Relaxed structures: P4/mmm TiAl(001) on F-43m ThNiSn(100)

5 cells of TiAl(001) on 2 of ThNiSn(100), with [2-10] along [001]; the film is strained by +4.3% and +4.3% in the plane and −4.2% along its normal. The learned potential PET-MAD placed the film on the substrate, for up to three pairs of terminations. DFT then relaxed up to 6 Å on each side of the interface, with the rest of the substrate held and the rest of the film rigid, and the same atoms of each slab alone.

The interface (15 Al, 14 Ni, 14 Sn, 14 Th and 15 Ti atoms), relaxed in r2SCAN+rVV10:
72
Lattice="4.6261 4.6261 0 -4.6261 4.6261 0 0 0 46.08" pbc="T T F"
Ni -2.309 4.624 6.632
Sn 2.315 2.324 7.694
Sn 2.314 6.935 7.699
Th 0.04 4.629 7.777
Th 4.588 4.63 7.776
Ni 0.001 2.319 9.368
Ni 0.001 6.944 9.37
Sn 0.005 4.624 11.016
Sn 4.622 4.625 11.015
Th -2.313 6.938 10.993
Th 2.312 6.938 10.994
Ni -2.313 4.626 12.627
Ni 2.313 4.626 12.627
Th 0 0 14.262
Sn -2.313 2.313 14.262
Sn 2.313 2.313 14.262
Th 0 4.626 14.262
Ni 0 2.313 15.898
Ni 0 6.939 15.898
Sn 0 0 17.533
Th -2.313 2.313 17.533
Th 2.313 2.313 17.533
Sn 0 4.626 17.533
Ni -2.313 4.626 19.169
Ni 2.313 4.626 19.169
Th 0 0 20.804
Sn -2.313 2.313 20.804
Sn 2.313 2.313 20.804
Th 0 4.626 20.804
Ni 0 2.313 22.44
Ni 0 6.939 22.44
Sn -4.616 4.628 24.012
Sn -0.012 4.622 24.026
Th -2.31 6.912 24.074
Th -2.318 2.348 24.151
Ni 2.305 4.572 25.459
Ni -2.315 4.701 25.715
Th 4.318 4.826 27.238
Th 0.321 4.89 27.262
Sn -2.257 6.853 27.448
Sn -2.345 2.947 27.735
Ni 0.094 2.482 28.847
Ti 0.109 7.099 29.812
Ti -3.481 5.149 29.995
Ti 2.014 3.395 30.064
Ti -0.82 4.323 30.125
Ti 2.867 6.07 30.081
Al 0.153 2.401 31.878
Al -2.687 3.319 31.914
Al 3.889 4.249 31.894
Al 1.034 5.25 31.912
Al -1.697 6.178 31.911
Ti 1.993 3.359 33.801
Ti -0.791 4.282 33.795
Ti -3.558 5.197 33.81
Ti 2.916 6.127 33.804
Ti 0.133 7.06 33.859
Al 0.139 2.43 35.754
Al -2.637 3.355 35.754
Al 3.839 4.28 35.754
Al 1.064 5.206 35.754
Al -1.712 6.131 35.754
Ti 1.989 3.354 37.698
Ti -0.787 4.279 37.698
Ti -3.563 5.205 37.698
Ti 2.914 6.13 37.698
Ti 0.138 7.055 37.698
Al 0.137 2.431 39.487
Al -2.639 3.356 39.487
Al 3.838 4.282 39.487
Al 1.062 5.207 39.487
Al -1.713 6.132 39.487

The strained slab of P4/mmm TiAl(001) alone (15 Al and 15 Ti atoms), relaxed in r2SCAN+rVV10:
30
Lattice="4.6261 4.6261 0 -4.6261 4.6261 0 0 0 22.4" pbc="T T F"
Ti 1.987 3.343 6.454
Ti -0.788 4.269 6.455
Ti -3.566 5.193 6.454
Ti 2.912 6.119 6.454
Ti 0.137 7.044 6.455
Al 0.137 2.418 8.292
Al -2.639 3.344 8.291
Al 3.837 4.269 8.292
Al 1.062 5.194 8.292
Al -1.715 6.119 8.291
Ti 1.987 3.343 10.241
Ti -0.789 4.269 10.241
Ti -3.564 5.194 10.241
Ti 2.912 6.119 10.241
Ti 0.137 7.044 10.241
Al 0.137 2.418 12.158
Al -2.639 3.343 12.158
Al 3.838 4.269 12.158
Al 1.062 5.194 12.158
Al -1.714 6.119 12.158
Ti 1.987 3.342 14.101
Ti -0.789 4.268 14.101
Ti -3.564 5.193 14.101
Ti 2.912 6.118 14.101
Ti 0.136 7.043 14.101
Al 0.135 2.419 15.89
Al -2.64 3.344 15.89
Al 3.836 4.27 15.89
Al 1.061 5.195 15.89
Al -1.715 6.12 15.89

The interface (15 Al, 14 Ni, 14 Sn, 14 Th and 15 Ti atoms), relaxed in r2SCAN+rVV10:
72
Lattice="4.6261 4.6261 0 -4.6261 4.6261 0 0 0 46.08" pbc="T T F"
Ni -2.309 4.624 6.565
Sn 2.315 2.324 7.627
Sn 2.314 6.935 7.633
Th 0.04 4.629 7.711
Th 4.588 4.63 7.709
Ni 0.001 2.319 9.302
Ni 0.001 6.944 9.303
Sn 0.005 4.624 10.949
Sn 4.622 4.625 10.949
Th -2.313 6.938 10.927
Th 2.312 6.938 10.927
Ni -2.313 4.626 12.56
Ni 2.313 4.626 12.56
Th 0 0 14.196
Sn -2.313 2.313 14.196
Sn 2.313 2.313 14.196
Th 0 4.626 14.196
Ni 0 2.313 15.831
Ni 0 6.939 15.831
Sn 0 0 17.467
Th -2.313 2.313 17.467
Th 2.313 2.313 17.467
Sn 0 4.626 17.467
Ni -2.313 4.626 19.102
Ni 2.313 4.626 19.102
Th 0 0 20.738
Sn -2.313 2.313 20.738
Sn 2.313 2.313 20.738
Th 0 4.626 20.738
Ni 0 2.313 22.373
Ni 0 6.939 22.373
Sn -0.001 0 24.009
Th -2.321 2.322 23.999
Sn -0.006 4.623 24.009
Th -2.311 6.927 24.001
Ni 2.306 4.624 25.552
Ni -2.32 4.625 25.651
Sn 2.109 2.194 27.246
Sn -2.131 2.42 27.237
Th 0.146 4.851 27.281
Th -0.164 9.015 27.278
Ni -0.018 2.307 28.757
Al 1.86 3.257 29.947
Al 2.716 5.984 29.941
Al -0.031 6.932 29.934
Al -1.029 4.112 30.081
Al -3.65 5.13 30.087
Ti 3.663 4.108 31.844
Ti 0.909 5.133 31.841
Ti -0.028 2.308 31.862
Ti -2.826 3.225 31.944
Ti -1.853 6.015 31.948
Al 1.813 3.246 33.818
Al -0.936 4.152 33.825
Al -3.745 5.087 33.825
Al 2.757 5.995 33.818
Al -0.027 6.933 33.837
Ti -0.028 2.307 35.73
Ti -2.803 3.232 35.73
Ti 3.673 4.158 35.73
Ti 0.897 5.083 35.73
Ti -1.878 6.008 35.73
Al 1.823 3.235 37.664
Al -0.953 4.16 37.664
Al -3.729 5.086 37.664
Al 2.748 6.011 37.664
Al -0.028 6.936 37.664
Ti -0.03 2.307 39.48
Ti -2.806 3.232 39.48
Ti 3.671 4.158 39.48
Ti 0.895 5.083 39.48
Ti -1.881 6.008 39.48

The strained slab of P4/mmm TiAl(001) alone (15 Al and 15 Ti atoms), relaxed in r2SCAN+rVV10:
30
Lattice="4.6261 4.6261 0 -4.6261 4.6261 0 0 0 22.4" pbc="T T F"
Al 1.816 3.228 6.461
Al -0.959 4.153 6.461
Al -3.735 5.078 6.46
Al 2.741 6.004 6.461
Al -0.034 6.929 6.461
Ti -0.034 2.303 8.234
Ti -2.81 3.228 8.234
Ti 3.667 4.153 8.234
Ti 0.891 5.078 8.234
Ti -1.885 6.003 8.234
Al 1.816 3.228 10.214
Al -0.959 4.153 10.214
Al -3.735 5.078 10.214
Al 2.741 6.004 10.214
Al -0.034 6.929 10.214
Ti -0.034 2.303 12.138
Ti -2.81 3.228 12.138
Ti 3.667 4.153 12.138
Ti 0.891 5.078 12.138
Ti -1.885 6.003 12.138
Al 1.816 3.231 14.072
Al -0.96 4.156 14.072
Al -3.735 5.081 14.072
Al 2.741 6.006 14.072
Al -0.035 6.932 14.072
Ti -0.037 2.303 15.889
Ti -2.812 3.228 15.889
Ti 3.664 4.153 15.889
Ti 0.888 5.079 15.889
Ti -1.887 6.004 15.889
